Relaxed structures from a DFT study of SiO adsorbed on Al/Rh-terminated RhAl(110)

They can include metastable forms and reference structures, such as a clean host or a free molecule. Learned potentials proposed many of the starting structures, and made any amorphous part.

A slab (Al32ORh32Si), relaxed in rev-vdW-DF2 with the first 32 atoms held:
66
Lattice="10.3569 0 0 -3.4523 9.7646 0 0 0 22.5" pbc="T T F"
Rh 0.863 1.221 6
Al 3.452 1.221 6
Rh 6.042 1.221 6
Al 8.631 1.221 6
Al 0 3.662 6
Rh 2.589 3.662 6
Al 5.178 3.662 6
Rh 7.768 3.662 6
Rh -0.863 6.103 6
Al 1.726 6.103 6
Rh 4.315 6.103 6
Al 6.905 6.103 6
Al -1.726 8.544 6
Rh 0.863 8.544 6
Al 3.452 8.544 6
Rh 6.042 8.544 6
Al 0 0 8.114
Rh 2.589 0 8.114
Al 5.178 0 8.114
Rh 7.768 0 8.114
Rh -0.863 2.441 8.114
Al 1.726 2.441 8.114
Rh 4.315 2.441 8.114
Al 6.905 2.441 8.114
Al -1.726 4.882 8.114
Rh 0.863 4.882 8.114
Al 3.452 4.882 8.114
Rh 6.042 4.882 8.114
Rh -2.589 7.324 8.114
Al 0 7.324 8.114
Rh 2.589 7.324 8.114
Al 5.179 7.324 8.114
Rh 0.859 1.225 10.183
Al 3.445 1.226 10.237
Rh 6.05 1.215 10.184
Al 8.644 1.233 10.232
Al 0 3.662 10.248
Rh 2.583 3.664 10.183
Al 5.174 3.662 10.224
Rh 7.776 3.655 10.175
Rh -0.854 6.097 10.175
Al 1.719 6.086 10.232
Rh 4.305 6.122 10.23
Al 6.903 6.104 10.248
Al -1.728 8.549 10.224
Rh 0.871 8.538 10.184
Rh 6.02 8.547 10.23
Al 3.459 8.54 10.267
Rh 2.572 0.004 12.234
Rh 4.306 2.457 12.234
Rh 6.058 4.829 12.224
Rh -2.534 7.326 12.224
Rh 7.719 0.026 12.317
Rh 9.49 2.434 12.255
Rh 0.868 4.889 12.255
Rh 2.549 7.361 12.317
Al 5.101 0.055 12.384
Al -1.722 4.88 12.423
Al 3.453 4.894 12.442
Al 6.895 9.76 12.442
Al 1.724 2.443 12.456
Al 6.901 2.436 12.46
Al 0.004 7.328 12.46
Al 5.404 7.164 12.796
Si 3.61 8.432 14.098
O 4.891 7.527 14.521

A slab (Al32ORh32Si), relaxed in rev-vdW-DF2 with the first 32 atoms held:
66
Lattice="10.3569 0 0 -3.4523 9.7646 0 0 0 22.5" pbc="T T F"
Rh 0.863 1.221 6
Al 3.452 1.221 6
Rh 6.042 1.221 6
Al 8.631 1.221 6
Al 0 3.662 6
Rh 2.589 3.662 6
Al 5.178 3.662 6
Rh 7.768 3.662 6
Rh -0.863 6.103 6
Al 1.726 6.103 6
Rh 4.315 6.103 6
Al 6.905 6.103 6
Al -1.726 8.544 6
Rh 0.863 8.544 6
Al 3.452 8.544 6
Rh 6.042 8.544 6
Al 0 0 8.114
Rh 2.589 0 8.114
Al 5.178 0 8.114
Rh 7.768 0 8.114
Rh -0.863 2.441 8.114
Al 1.726 2.441 8.114
Rh 4.315 2.441 8.114
Al 6.905 2.441 8.114
Al -1.726 4.882 8.114
Rh 0.863 4.882 8.114
Al 3.452 4.882 8.114
Rh 6.042 4.882 8.114
Rh -2.589 7.324 8.114
Al 0 7.324 8.114
Rh 2.589 7.324 8.114
Al 5.179 7.324 8.114
Rh 0.846 1.229 10.198
Al 3.459 1.216 10.24
Rh 6.048 1.217 10.186
Al 8.621 1.208 10.247
Rh 7.781 3.649 10.198
Rh 2.576 3.675 10.198
Al 5.178 3.662 10.239
Rh -0.847 6.095 10.198
Al 1.735 6.116 10.247
Rh 4.309 6.106 10.186
Al 6.898 6.108 10.241
Al -1.726 8.544 10.239
Rh 0.869 8.539 10.186
Rh 6.036 8.549 10.186
Al 0 3.662 10.251
Al 3.452 8.544 10.254
Rh 4.338 2.44 12.239
Rh 6.018 4.883 12.239
Rh 7.759 7.345 12.239
Rh -0.854 9.744 12.239
Rh 7.775 0.01 12.263
Rh -0.834 2.483 12.334
Rh 0.833 4.841 12.334
Rh 2.582 7.313 12.263
Al 5.177 0.001 12.439
Al 1.803 2.387 12.382
Al 8.553 4.937 12.383
Al 5.18 7.322 12.439
Al 0.003 0.015 12.478
Al 6.917 2.449 12.477
Al 3.439 4.874 12.478
Al -0.003 7.309 12.477
Si -0.001 3.662 14.181
O 0.003 3.659 15.714
